Relaxed point defects in Bi2W2O9 (Pbcn)

Each is one defect in a periodic cell, named by the atoms that it adds and removes. Nearby atoms may have rearranged, and its site needn't be the most stable one. Unless it was free, the lattice is the bulk crystal's, which may come from another functional.

O in place of one Bi atom (Bi31O145W32, charge +3), loosely relaxed in r2SCAN:
208
Lattice="0 0 10.9158 0 -10.8713 5.4579 23.8416 0 0" pbc="T T T"
Bi 19.163 -1.477 0.751
W 13.744 -1.396 0.904
O 15.516 -1.009 1.192
O 11.87 -1.744 1.401
O 8.268 -0.878 1.478
W 10.102 -1.419 1.805
Bi 4.611 -1.388 2.047
O 17.877 -2.685 2.253
O 22.281 -2.49 2.346
O 21.749 -5.282 2.715
O 14.007 -2.589 2.667
O 9.679 -2.91 2.758
O 2.167 -0.132 2.764
O 10.437 -5.688 3.077
O 10.326 -0.259 3.118
O 1.604 -2.912 3.16
O 5.945 -2.678 3.247
O 5.906 -5.398 3.267
Bi 16.643 -6.715 3.486
Bi 19.165 -3.99 3.481
Bi 16.633 -1.261 3.499
W 13.774 -4.088 3.631
W 22.053 -6.787 3.658
W 22.016 -1.339 3.662
O 15.537 -4.477 3.923
O 20.263 -7.206 3.985
O 20.229 -1.733 3.974
O 0.05 -6.461 4.098
O 11.881 -3.714 4.074
O 0.024 -0.995 4.105
O 3.659 -7.164 4.192
O 8.29 -4.777 4.196
O 3.641 -1.706 4.252
W 10.141 -4.109 4.491
W 1.864 -6.743 4.564
W 1.818 -1.281 4.563
Bi 7.155 -1.159 4.723
Bi 4.701 -9.293 4.828
Bi 7.047 -6.504 4.798
Bi 4.536 -3.872 4.794
O 17.891 -8.221 4.978
O 17.905 -5.505 4.978
O 17.879 -2.783 4.98
O 17.892 -0.072 4.981
O 22.332 -8.381 5.076
O 13.449 -5.639 5.071
O 22.297 -2.935 5.08
O 13.465 -0.211 5.059
O 13.988 -8.31 5.38
O 9.75 -8.032 5.414
O 21.771 -5.603 5.433
O 14.008 -2.888 5.38
O 21.75 -0.177 5.448
O 2.1 -10.691 5.473
O 2.149 -5.235 5.506
O 9.673 -2.673 5.468
O 10.362 -10.686 5.837
O 6.325 -8.209 5.794
O 10.427 -5.263 5.789
O 1.617 -7.896 5.878
O 1.565 -2.412 5.882
O 5.949 -10.819 5.976
O 5.89 -5.235 5.96
O 5.964 -2.622 5.992
Bi 16.626 -9.633 6.216
Bi 19.203 -6.934 6.194
Bi 16.644 -4.201 6.234
Bi 19.175 -1.489 6.204
W 22.079 -9.537 6.395
W 13.744 -6.829 6.362
W 22.035 -4.105 6.388
W 13.729 -1.401 6.352
O 20.263 -9.137 6.7
O 8.259 -6.379 6.664
O 15.516 -6.442 6.662
O 20.238 -3.709 6.695
O 11.849 -1.738 6.724
O 15.506 -1.013 6.684
O 11.864 -7.17 6.819
O 0.031 -4.408 6.848
O 0.06 -9.788 6.878
O 3.68 -9.194 6.851
O 3.606 -3.617 6.93
O 8.267 -0.977 6.932
W 10.075 -6.859 7.166
W 10.073 -1.421 7.234
W 1.909 -9.479 7.282
W 1.839 -4.131 7.319
Bi 7.2 -4.035 7.34
Bi 7.304 -9.74 7.409
Bi 4.606 -1.453 7.521
O 17.89 -10.833 7.702
O 17.892 -8.115 7.702
O 17.897 -5.399 7.711
O 17.878 -2.692 7.703
O 13.443 -10.688 7.781
O 22.286 -7.917 7.791
O 13.441 -5.257 7.785
O 22.272 -2.492 7.802
O 5.564 -6.88 7.919
O 9.71 -8.346 8.127
O 13.986 -8.016 8.116
O 13.939 -2.577 8.121
O 21.761 -10.698 8.181
O 21.742 -5.263 8.173
O 9.722 -2.913 8.198
O 2.183 -0.161 8.216
O 2.166 -5.587 8.288
O 10.189 -5.689 8.49
O 10.387 -0.284 8.544
O 1.73 -8.336 8.629
O 5.94 -7.986 8.577
O 5.895 -5.765 8.643
O 1.591 -2.949 8.617
O 5.887 -10.78 8.687
O 5.917 -2.868 8.673
O 5.932 -0.041 8.702
Bi 19.203 -9.398 8.908
Bi 19.177 -3.981 8.929
Bi 16.613 -1.271 8.944
Bi 16.637 -6.706 8.95
W 13.741 -9.517 9.079
W 22.053 -6.769 9.112
W 13.717 -4.082 9.083
W 22.011 -1.339 9.118
O 15.519 -9.905 9.37
O 15.503 -4.447 9.38
O 20.226 -1.739 9.446
O 11.867 -9.18 9.514
O 20.245 -7.201 9.459
O 11.838 -3.798 9.512
O 0.02 -1.024 9.522
O 8.268 -9.888 9.614
O 0.014 -6.483 9.552
O 8.217 -4.493 9.704
O 3.64 -1.79 9.739
W 10.08 -9.495 9.959
O 3.649 -7.168 10.038
W 10.04 -4.065 9.97
W 1.802 -1.324 10.014
W 1.865 -6.765 10.071
Bi 7.209 -1.266 10.175
Bi 4.545 -9.316 10.345
Bi 4.538 -3.899 10.303
O 17.882 -8.217 10.429
Bi 7.446 -6.639 10.423
O 17.895 -5.5 10.43
O 17.881 -2.781 10.439
O 17.887 -0.067 10.434
O 22.308 -8.399 10.539
O 13.476 -5.653 10.525
O 22.291 -2.94 10.542
O 13.435 -0.227 10.527
O 14.02 -8.32 10.83
O 13.953 -2.889 10.847
O 2.186 -10.62 10.936
O 9.729 -7.985 10.908
O 21.749 -5.599 10.899
O 21.797 -0.17 10.904
O 2.084 -5.21 10.975
O 9.729 -2.584 10.962
O 10.326 -5.263 11.247
O 10.302 -10.654 11.275
O 1.532 -2.459 11.342
O 5.85 -10.801 11.435
O 6.027 -8.099 11.405
O 1.473 -7.897 11.386
O 5.979 -5.35 11.427
O 5.917 -2.639 11.44
Bi 19.194 -6.928 11.635
Bi 16.635 -9.635 11.676
Bi 16.635 -4.195 11.676
W 22.02 -9.545 11.85
W 13.773 -6.838 11.81
W 22.007 -4.1 11.851
O 15.543 -6.441 12.129
O 20.236 -9.132 12.154
O 11.907 -7.191 12.226
O 20.225 -3.703 12.165
O 0.026 -9.896 12.33
O 0.004 -4.397 12.346
O 3.647 -9.059 12.397
O 8.309 -6.375 12.423
O 3.618 -3.631 12.377
W 10.149 -6.857 12.701
W 1.8 -9.526 12.751
W 1.795 -4.075 12.754
Bi 4.71 -6.859 12.896
Bi 7.186 -4.073 12.913
Bi 7.281 -9.667 12.953
O 17.886 -10.842 13.166
O 13.439 -10.694 13.238
O 17.884 -8.132 13.162
O 17.893 -5.394 13.169
O 22.317 -7.94 13.255
O 13.457 -5.258 13.252
O 21.728 -10.7 13.637
O 9.788 -8.352 13.629
O 14.012 -8.028 13.569
O 2.158 -5.567 13.69
O 1.595 -8.392 14.083
O 6.19 -7.984 14.143
Bi 19.173 -9.423 14.394
W 13.735 -9.523 14.534
O 15.51 -9.929 14.866
O 11.894 -9.199 14.976
O 8.325 -10.017 15.069
W 10.102 -9.544 15.422

O in place of one Bi atom (Bi31O145W32, charge -1), loosely relaxed in r2SCAN:
208
Lattice="0 0 10.9158 0 -10.8713 5.4579 23.8416 0 0" pbc="T T T"
O 5.945 -0.008 0.472
Bi 19.154 -1.475 0.751
W 13.751 -1.383 0.909
O 15.541 -0.97 1.238
O 11.93 -1.674 1.367
O 8.305 -0.974 1.455
W 10.094 -1.361 1.803
Bi 4.664 -1.398 1.978
O 17.866 -2.669 2.257
O 22.241 -2.479 2.318
O 21.715 -5.269 2.718
O 9.841 -2.875 2.739
O 14.046 -2.542 2.693
O 2.055 -0.175 2.759
O 10.4 -5.666 3.139
O 1.569 -2.926 3.127
O 10.325 -0.21 3.132
O 5.919 -5.442 3.16
O 5.957 -2.694 3.211
Bi 16.62 -6.692 3.486
Bi 19.159 -3.967 3.483
Bi 16.601 -1.243 3.481
W 13.762 -4.052 3.636
W 22.015 -6.782 3.651
W 22 -1.34 3.652
O 20.219 -7.193 3.969
O 15.551 -4.46 3.961
O 20.198 -1.742 3.973
O 3.614 -7.156 4.145
O 23.838 -6.49 4.105
O 11.941 -3.734 4.082
O 23.809 -1.046 4.106
O 8.335 -4.424 4.171
O 3.609 -1.697 4.229
W 1.843 -6.774 4.543
W 10.105 -4.033 4.528
W 1.818 -1.332 4.544
Bi 4.674 -9.346 4.736
Bi 7.217 -6.7 4.701
Bi 4.683 -3.983 4.712
Bi 7.172 -1.157 4.682
O 17.875 -8.212 4.984
O 13.502 -5.662 5.048
O 17.897 -5.5 4.988
O 17.865 -2.78 4.984
O 13.502 -0.229 5.046
O 17.887 -0.064 4.986
O 22.26 -8.398 5.051
O 22.249 -2.963 5.055
O 14.038 -8.321 5.419
O 21.721 -5.621 5.435
O 14.049 -2.884 5.418
O 21.699 -0.181 5.44
O 2.024 -10.728 5.473
O 9.807 -8.008 5.482
O 2.095 -5.276 5.497
O 9.819 -2.537 5.483
O 6.149 -8.261 5.791
O 1.617 -7.948 5.85
O 6.03 -5.288 5.825
O 10.362 -5.198 5.842
O 10.38 -10.65 5.854
O 5.966 -2.634 5.938
O 1.558 -2.493 5.852
Bi 16.606 -9.634 6.211
Bi 19.179 -6.93 6.205
Bi 16.609 -4.204 6.211
Bi 19.163 -1.49 6.2
W 22.032 -9.548 6.383
W 13.751 -6.821 6.367
W 22.01 -4.117 6.381
W 13.749 -1.386 6.367
O 20.216 -9.149 6.699
O 15.543 -6.42 6.7
O 20.204 -3.708 6.695
O 15.54 -0.979 6.707
O 23.838 -9.79 6.848
O 11.92 -7.118 6.8
O 23.827 -4.415 6.83
O 11.925 -1.686 6.802
O 3.645 -9.312 6.895
O 8.312 -6.413 6.894
O 3.603 -3.682 6.94
O 8.303 -0.981 6.945
W 10.091 -6.813 7.25
Bi 7.212 -9.578 7.284
W 1.883 -9.52 7.272
Bi 7.219 -4.217 7.321
W 1.84 -4.142 7.284
W 10.088 -1.383 7.26
Bi 4.652 -1.516 7.448
O 17.886 -10.823 7.711
O 17.879 -8.108 7.711
O 17.893 -5.395 7.713
O 17.868 -2.677 7.713
O 13.485 -10.63 7.767
O 22.234 -7.913 7.767
O 13.485 -5.201 7.768
O 22.238 -2.486 7.774
O 5.452 -6.853 7.95
O 21.722 -10.695 8.175
O 9.819 -8.313 8.209
O 14.019 -7.973 8.157
O 21.691 -5.258 8.169
O 9.817 -2.89 8.211
O 14.021 -2.543 8.156
O 2.13 -0.166 8.202
O 2.109 -5.608 8.271
O 5.922 -10.788 8.631
O 1.693 -8.352 8.61
O 6.017 -8.001 8.625
O 5.991 -5.675 8.628
O 10.34 -5.661 8.573
O 1.556 -2.957 8.576
O 5.922 -2.9 8.646
O 10.38 -0.236 8.579
O 5.953 -0.105 8.663
Bi 19.183 -9.396 8.923
Bi 16.612 -6.691 8.939
Bi 19.166 -3.971 8.927
Bi 16.602 -1.253 8.933
W 13.745 -9.488 9.094
W 22.012 -6.772 9.101
W 13.752 -4.058 9.094
W 21.99 -1.342 9.103
O 15.54 -9.889 9.41
O 15.542 -4.46 9.408
O 20.198 -1.747 9.44
O 20.202 -7.199 9.454
O 23.798 -6.495 9.524
O 23.819 -1.046 9.501
O 11.923 -9.186 9.552
O 11.924 -3.766 9.551
O 8.29 -9.836 9.715
O 8.295 -4.469 9.695
O 3.603 -1.788 9.704
W 10.08 -9.475 10.001
O 3.615 -7.145 10.04
W 1.836 -6.784 10.041
W 10.09 -4.053 9.991
W 1.798 -1.35 9.982
Bi 7.206 -1.304 10.147
Bi 4.604 -9.281 10.174
Bi 4.6 -3.973 10.209
Bi 7.404 -6.669 10.312
O 17.872 -8.216 10.44
O 17.89 -5.495 10.44
O 17.87 -2.777 10.446
O 17.885 -0.06 10.443
O 22.26 -8.408 10.515
O 13.507 -5.666 10.511
O 22.25 -2.957 10.515
O 13.496 -0.228 10.503
O 2.073 -10.685 10.94
O 14.037 -8.323 10.88
O 21.707 -5.611 10.896
O 14.035 -2.884 10.875
O 9.827 -2.553 10.942
O 21.747 -0.186 10.897
O 9.817 -7.961 10.955
O 1.993 -5.241 10.961
O 10.352 -10.633 11.315
O 1.417 -7.931 11.337
O 10.358 -5.217 11.307
O 1.51 -2.497 11.302
O 5.876 -10.788 11.39
O 6.009 -8.099 11.365
O 6.004 -5.363 11.358
O 5.907 -2.67 11.389
Bi 19.176 -6.924 11.645
Bi 16.614 -9.634 11.667
Bi 16.619 -4.193 11.672
W 21.998 -9.549 11.84
W 13.773 -6.821 11.83
W 21.987 -4.107 11.84
O 15.558 -6.427 12.149
O 20.205 -9.128 12.162
O 20.195 -3.705 12.165
O 23.808 -9.886 12.321
O 3.577 -9.084 12.334
O 11.936 -7.126 12.284
O 23.797 -4.389 12.324
O 8.318 -6.382 12.438
O 3.588 -3.694 12.363
W 1.798 -9.529 12.716
W 10.131 -6.815 12.741
W 1.793 -4.09 12.723
Bi 4.669 -6.878 12.849
Bi 7.191 -9.638 12.884
Bi 7.213 -4.135 12.905
O 17.888 -10.827 13.172
O 13.486 -10.632 13.225
O 17.873 -8.111 13.172
O 22.268 -7.922 13.234
O 17.887 -5.382 13.176
O 13.501 -5.201 13.228
O 21.685 -10.699 13.632
O 14.038 -7.976 13.615
O 9.823 -8.323 13.672
O 2.074 -5.589 13.675
O 1.554 -8.394 14.049
O 5.935 -8.192 14.042
Bi 19.166 -9.405 14.392
W 13.752 -9.491 14.551
O 15.543 -9.899 14.873
O 11.931 -9.185 15.002
O 8.323 -9.948 15.128
W 10.097 -9.505 15.444

O in place of one Bi atom (Bi31O145W32, charge -3), loosely relaxed in r2SCAN:
208
Lattice="0 0 10.9158 0 -10.8713 5.4579 23.8416 0 0" pbc="T T T"
Bi 19.154 -1.49 0.758
W 13.782 -1.393 0.89
O 15.577 -0.979 1.228
O 11.985 -1.681 1.345
O 8.347 -1.025 1.451
W 10.122 -1.373 1.782
Bi 4.683 -1.486 1.935
O 17.861 -2.679 2.265
O 22.233 -2.47 2.315
O 21.719 -5.257 2.732
O 9.909 -2.889 2.722
O 14.089 -2.545 2.678
O 1.987 -0.181 2.782
O 10.46 -5.677 3.121
O 5.917 -5.499 3.097
O 10.397 -0.218 3.103
O 5.95 -0.092 3.14
O 1.443 -2.932 3.151
O 5.95 -2.795 3.199
Bi 16.607 -6.696 3.478
Bi 19.162 -3.976 3.477
Bi 16.608 -1.248 3.483
W 13.787 -4.057 3.615
W 21.993 -6.78 3.658
W 21.975 -1.341 3.654
O 20.192 -7.181 3.966
O 15.577 -4.473 3.95
O 20.173 -1.761 3.974
O 8.386 -4.44 4.141
O 11.991 -3.732 4.07
O 23.753 -1.018 4.129
O 3.57 -7.143 4.166
O 23.786 -6.496 4.171
O 3.545 -1.739 4.233
W 10.138 -4.05 4.505
W 1.806 -6.779 4.573
W 1.773 -1.338 4.563
Bi 7.222 -6.697 4.693
Bi 4.684 -4.001 4.673
Bi 7.209 -1.221 4.653
Bi 4.68 -9.326 4.778
O 22.22 -8.412 5.047
O 17.871 -8.218 4.992
O 13.525 -5.68 5.021
O 17.893 -5.507 4.992
O 17.858 -2.784 4.991
O 13.533 -0.242 5.019
O 17.895 -0.066 4.992
O 22.227 -2.971 5.056
O 14.066 -8.334 5.409
O 14.095 -2.892 5.402
O 21.639 -0.186 5.447
O 1.995 -10.713 5.503
O 9.856 -8.013 5.479
O 21.678 -5.62 5.452
O 2.052 -5.287 5.539
O 9.864 -2.549 5.463
O 10.409 -10.663 5.832
O 6.104 -5.216 5.758
O 10.43 -5.206 5.822
O 5.924 -10.856 5.921
O 6.104 -8.183 5.871
O 1.595 -7.969 5.876
O 5.91 -2.606 5.917
O 1.465 -2.495 5.866
Bi 16.61 -9.642 6.214
Bi 19.166 -6.93 6.211
Bi 16.607 -4.211 6.21
Bi 19.16 -1.493 6.205
W 13.778 -6.828 6.35
W 13.784 -1.393 6.347
W 22.004 -9.552 6.391
W 21.991 -4.117 6.391
O 20.189 -9.137 6.723
O 15.571 -6.432 6.68
O 20.187 -3.702 6.719
O 15.574 -0.98 6.694
O 11.962 -7.135 6.801
O 23.787 -4.426 6.85
O 11.981 -1.7 6.789
O 23.791 -9.802 6.85
O 8.382 -6.378 6.861
O 3.523 -3.601 6.933
O 8.353 -0.989 6.931
O 3.618 -9.311 6.973
W 10.126 -6.81 7.246
W 10.132 -1.378 7.243
W 1.849 -9.524 7.298
W 1.806 -4.12 7.309
Bi 7.261 -4.089 7.276
Bi 7.183 -9.513 7.37
Bi 4.637 -1.452 7.417
O 17.9 -10.83 7.715
O 13.528 -10.626 7.741
O 17.871 -8.114 7.719
O 17.897 -5.401 7.719
O 13.524 -5.199 7.738
O 17.861 -2.684 7.721
O 22.225 -7.9 7.767
O 22.233 -2.469 7.774
O 14.063 -7.973 8.144
O 14.076 -2.546 8.139
O 21.677 -10.693 8.183
O 9.818 -8.307 8.213
O 21.674 -5.249 8.187
O 9.905 -2.891 8.184
O 2.009 -0.163 8.214
O 2.084 -5.582 8.313
O 6.316 -5.664 8.413
O 4.877 -5.52 8.49
O 1.603 -8.35 8.62
O 10.401 -5.662 8.568
O 1.504 -2.941 8.606
O 5.899 -2.845 8.625
O 10.42 -0.235 8.567
O 5.951 -0.076 8.64
O 6.162 -8.314 8.846
Bi 19.186 -9.396 8.925
Bi 16.61 -6.694 8.948
Bi 19.163 -3.975 8.933
Bi 16.605 -1.256 8.94
W 13.779 -9.49 9.076
W 21.998 -6.769 9.11
W 13.779 -4.06 9.074
W 21.973 -1.339 9.113
O 15.575 -9.891 9.402
O 15.574 -4.472 9.407
O 20.174 -1.746 9.432
O 11.966 -9.185 9.518
O 20.181 -7.195 9.45
O 11.983 -3.768 9.53
O 23.769 -6.484 9.56
O 3.579 -1.654 9.623
O 23.778 -1.054 9.574
O 8.369 -9.953 9.725
O 8.358 -4.397 9.652
W 10.126 -9.504 9.994
Bi 4.708 -9.351 10.035
O 3.551 -7.275 10.047
W 10.117 -4.061 9.981
W 1.794 -1.331 9.991
W 1.821 -6.805 10.067
Bi 7.241 -6.795 10.096
Bi 4.559 -4.029 10.07
Bi 7.2 -1.275 10.162
O 17.867 -8.215 10.447
O 17.893 -5.501 10.445
O 17.892 -0.068 10.45
O 22.226 -8.415 10.506
O 13.532 -5.685 10.477
O 22.204 -2.967 10.503
O 17.863 -2.783 10.452
O 13.532 -0.245 10.475
O 14.072 -8.338 10.866
O 9.847 -8.002 10.95
O 21.668 -5.622 10.909
O 14.085 -2.895 10.861
O 9.904 -2.547 10.924
O 21.691 -0.19 10.912
O 2.024 -10.703 10.97
O 2.05 -5.274 11.009
O 5.929 -5.388 11.226
O 5.963 -10.782 11.346
O 10.453 -10.65 11.31
O 10.374 -5.232 11.299
O 1.603 -2.52 11.309
O 5.951 -8.097 11.427
O 1.359 -7.927 11.379
O 5.966 -2.673 11.399
Bi 16.614 -9.637 11.671
Bi 19.176 -6.928 11.654
Bi 16.603 -4.211 11.67
W 21.976 -9.556 11.839
W 13.77 -6.833 11.808
W 21.981 -4.114 11.84
O 15.569 -6.43 12.149
O 20.18 -9.12 12.19
O 11.966 -7.131 12.247
O 20.179 -3.708 12.194
O 23.751 -9.884 12.302
O 23.776 -4.381 12.263
O 3.529 -9.102 12.428
O 8.339 -6.417 12.474
O 3.581 -3.734 12.587
W 1.766 -9.508 12.74
W 10.114 -6.815 12.724
Bi 4.633 -6.915 12.825
Bi 7.175 -4.207 12.795
W 1.793 -4.091 12.769
Bi 7.182 -9.61 12.87
O 17.898 -10.833 13.178
O 13.517 -10.631 13.2
O 17.865 -8.118 13.177
O 22.252 -7.908 13.233
O 17.889 -5.394 13.178
O 13.521 -5.196 13.2
O 21.668 -10.691 13.648
O 14.058 -7.979 13.604
O 9.87 -8.337 13.664
O 1.967 -5.61 13.716
O 1.478 -8.389 14.082
O 5.906 -8.207 14.08
Bi 19.168 -9.407 14.392
W 13.775 -9.496 14.535
O 15.571 -9.895 14.861
O 11.967 -9.196 14.996
O 8.345 -9.925 15.121
W 10.118 -9.508 15.431

O in place of one Bi atom (Bi31O145W32, charge +2, atomic moments summing to 0.9 μB), loosely relaxed in r2SCAN:
208
Lattice="0 0 10.9158 0 -10.8713 5.4579 23.8416 0 0" pbc="T T T"
Bi 19.165 -1.479 0.753
W 13.742 -1.402 0.907
O 15.517 -1.011 1.201
O 11.88 -1.745 1.403
O 8.275 -0.933 1.467
W 10.096 -1.431 1.807
Bi 4.643 -1.366 2.026
O 17.876 -2.684 2.256
O 22.264 -2.481 2.342
O 21.736 -5.278 2.72
O 14.014 -2.586 2.677
O 9.698 -2.929 2.763
O 2.144 -0.131 2.767
O 10.447 -5.688 3.08
O 10.322 -0.268 3.118
O 1.603 -2.907 3.157
O 5.944 -2.685 3.235
O 5.908 -5.406 3.26
Bi 16.637 -6.714 3.487
Bi 19.166 -3.988 3.481
Bi 16.625 -1.26 3.499
W 13.78 -4.089 3.635
W 22.045 -6.783 3.661
W 22.009 -1.335 3.664
O 15.545 -4.479 3.928
O 20.253 -7.205 3.992
O 20.219 -1.733 3.982
O 0.035 -6.465 4.101
O 11.894 -3.723 4.084
O 0.008 -1.002 4.104
O 3.649 -7.151 4.196
O 8.297 -4.778 4.201
O 3.638 -1.684 4.26
W 10.146 -4.116 4.492
W 1.862 -6.742 4.563
W 1.814 -1.282 4.561
Bi 7.17 -1.146 4.703
Bi 4.706 -9.294 4.804
Bi 7.035 -6.508 4.796
Bi 4.547 -3.859 4.777
O 17.889 -8.223 4.983
O 17.905 -5.507 4.983
O 17.879 -2.785 4.985
O 17.892 -0.073 4.985
O 22.319 -8.385 5.074
O 13.461 -5.649 5.069
O 22.284 -2.94 5.078
O 13.477 -0.224 5.056
O 13.997 -8.318 5.388
O 9.77 -8.044 5.43
O 21.76 -5.606 5.439
O 14.022 -2.897 5.389
O 2.079 -10.69 5.474
O 2.13 -5.235 5.508
O 9.693 -2.678 5.471
O 21.74 -0.177 5.453
O 10.364 -10.696 5.842
O 6.267 -8.179 5.797
O 10.429 -5.273 5.788
O 5.955 -10.826 5.947
O 1.613 -7.899 5.877
O 5.903 -5.21 5.942
O 1.557 -2.424 5.873
O 5.956 -2.608 5.976
Bi 16.62 -9.636 6.218
Bi 19.204 -6.936 6.195
Bi 16.641 -4.203 6.236
Bi 19.175 -1.489 6.203
W 22.07 -9.538 6.397
W 13.752 -6.833 6.365
W 22.028 -4.105 6.391
W 13.738 -1.406 6.355
O 20.252 -9.139 6.7
O 8.263 -6.405 6.664
O 15.525 -6.446 6.666
O 20.229 -3.706 6.7
O 11.866 -1.741 6.729
O 15.515 -1.013 6.692
O 3.676 -9.216 6.848
O 11.876 -7.166 6.821
O 0.046 -9.78 6.883
O 0.019 -4.403 6.851
O 3.599 -3.614 6.923
O 8.279 -0.988 6.939
W 10.081 -6.861 7.17
W 10.083 -1.419 7.237
W 1.908 -9.479 7.28
W 1.838 -4.124 7.313
Bi 7.2 -4.024 7.331
Bi 7.338 -9.734 7.363
Bi 4.619 -1.439 7.496
O 17.888 -10.833 7.707
O 17.89 -8.115 7.706
O 17.896 -5.398 7.716
O 17.878 -2.692 7.708
O 13.453 -10.684 7.778
O 22.265 -7.913 7.786
O 13.458 -5.255 7.782
O 22.262 -2.487 7.799
O 5.538 -6.826 7.936
O 13.997 -8.014 8.123
O 13.954 -2.576 8.13
O 21.748 -10.693 8.185
O 9.747 -8.334 8.154
O 21.729 -5.259 8.176
O 9.747 -2.91 8.201
O 2.165 -0.152 8.218
O 2.157 -5.581 8.286
O 10.194 -5.676 8.482
O 10.399 -0.281 8.547
O 1.74 -8.329 8.626
O 5.96 -7.93 8.585
O 5.933 -5.701 8.631
O 1.586 -2.943 8.611
O 5.932 -10.796 8.654
O 5.916 -2.846 8.658
O 5.943 -0.034 8.682
Bi 19.202 -9.397 8.91
Bi 19.179 -3.981 8.932
Bi 16.61 -1.271 8.946
Bi 16.631 -6.705 8.953
W 13.744 -9.518 9.081
W 22.046 -6.767 9.113
W 13.723 -4.083 9.087
W 22.006 -1.337 9.119
O 15.526 -9.91 9.379
O 15.511 -4.452 9.392
O 11.884 -9.194 9.521
O 20.234 -7.2 9.466
O 0.001 -6.491 9.536
O 11.854 -3.808 9.511
O 20.219 -1.741 9.451
O 0.009 -1.028 9.52
O 8.282 -9.883 9.636
O 8.224 -4.474 9.696
O 3.632 -1.781 9.735
W 10.084 -9.499 9.97
W 10.044 -4.075 9.967
W 1.802 -1.322 10.012
O 3.645 -7.139 10.057
W 1.866 -6.761 10.07
Bi 7.207 -1.273 10.152
Bi 4.54 -9.328 10.321
Bi 4.542 -3.901 10.288
O 17.88 -8.218 10.434
Bi 7.436 -6.645 10.406
O 17.894 -5.501 10.435
O 17.881 -2.783 10.444
O 17.886 -0.069 10.439
O 22.296 -8.401 10.537
O 13.484 -5.664 10.523
O 22.28 -2.943 10.539
O 13.441 -0.237 10.524
O 14.03 -8.327 10.838
O 2.146 -10.627 10.946
O 9.759 -7.997 10.929
O 21.745 -5.602 10.902
O 13.963 -2.897 10.854
O 21.788 -0.173 10.909
O 2.037 -5.205 10.975
O 9.758 -2.595 10.96
O 10.326 -5.277 11.242
O 10.317 -10.668 11.278
O 1.527 -2.46 11.338
O 5.872 -10.795 11.424
O 6.011 -8.108 11.405
O 1.46 -7.898 11.378
O 5.98 -5.356 11.434
O 5.921 -2.645 11.428
Bi 19.195 -6.93 11.637
Bi 16.628 -9.639 11.675
Bi 16.628 -4.198 11.677
W 13.774 -6.842 11.814
W 22.013 -9.544 11.852
W 22.003 -4.101 11.852
O 15.547 -6.442 12.138
O 20.226 -9.13 12.159
O 11.919 -7.186 12.237
O 20.216 -3.705 12.167
O 0.007 -9.884 12.341
O 3.632 -9.063 12.384
O 8.315 -6.39 12.434
O 23.829 -4.383 12.356
O 3.609 -3.652 12.37
W 1.794 -9.519 12.748
W 10.146 -6.859 12.708
W 1.795 -4.073 12.752
Bi 7.274 -9.66 12.925
Bi 4.713 -6.864 12.87
Bi 7.188 -4.081 12.908
O 17.885 -10.841 13.172
O 13.448 -10.692 13.236
O 17.883 -8.13 13.167
O 17.892 -5.393 13.174
O 22.3 -7.933 13.253
O 13.466 -5.253 13.251
O 21.714 -10.698 13.642
O 9.806 -8.354 13.643
O 14.021 -8.028 13.578
O 2.134 -5.567 13.69
O 1.592 -8.382 14.079
O 6.174 -7.997 14.126
Bi 19.173 -9.422 14.395
W 13.74 -9.526 14.538
O 15.516 -9.933 14.874
O 11.906 -9.206 14.985
O 8.33 -10.013 15.08
W 10.106 -9.553 15.427
